Relaxed surfaces of TiNb2C3 (Immm)

Miller indices refer to the conventional cell with roughly a = 3.1 Å, b = 4.4 Å, c = 9.4 Å. A slab's termination, or an adsorbate's site, needn't be the most stable one. Unless it was free, the lattice is the bulk crystal's, which may come from another functional.

A (103) slab (15 C, 10 Nb and 5 Ti atoms), relaxed in r2SCAN:
30
Lattice="4.431 0 0 -2.2155 6.6539 0 0 0 23.7027" pbc="T T F"
C 2.216 0.001 7.396
C 0 2.187 7.38
C 2.216 4.454 7.406
Nb 2.216 2.2 7.537
Nb 0 4.45 7.545
Ti 2.216 6.648 7.537
C 2.216 2.24 9.629
C 0 4.43 9.604
C 2.216 6.628 9.598
Nb 0 2.214 9.66
Ti 2.216 4.443 9.684
Nb 0 6.643 9.671
Nb 0 4.425 11.809
C 2.216 4.399 11.811
Nb 0 0.007 11.894
C 2.216 0.032 11.891
C 0 2.216 11.851
Ti 2.216 2.216 11.851
Nb 0 2.218 14.043
Nb 2.216 4.443 14.032
Ti 0 6.642 14.019
C 0 0.002 14.099
C 2.216 2.192 14.074
C 0 4.458 14.105
Nb 2.216 2.231 16.166
Ti 0 4.438 16.166
Nb 2.216 6.636 16.157
C 0 2.245 16.323
C 2.216 4.431 16.307
C 0 6.632 16.297

A (010) slab (15 C, 10 Nb and 5 Ti atoms), relaxed in r2SCAN:
30
Lattice="3.1374 0 0 0 9.4077 0 0 0 23.6421" pbc="T T F"
C 1.569 1.544 7.372
C 1.569 4.704 7.372
C 1.569 7.864 7.372
Ti 0 0 7.506
Nb 0 3.129 7.523
Nb 0 6.278 7.523
C 0 0 9.592
C 0 3.17 9.576
Ti 1.569 4.704 9.641
C 0 6.238 9.576
Nb 1.569 1.528 9.655
Nb 1.569 7.88 9.655
Ti 0 0 11.821
C 1.569 1.533 11.821
Nb 0 3.164 11.821
C 1.569 4.704 11.821
Nb 0 6.244 11.821
C 1.569 7.874 11.821
Nb 1.569 1.528 13.987
Ti 1.569 4.704 14.001
Nb 1.569 7.88 13.987
C 0 0 14.05
C 0 3.17 14.066
C 0 6.238 14.066
Ti 0 0 16.136
Nb 0 3.129 16.119
Nb 0 6.278 16.119
C 1.569 1.544 16.27
C 1.569 4.704 16.27
C 1.569 7.864 16.27
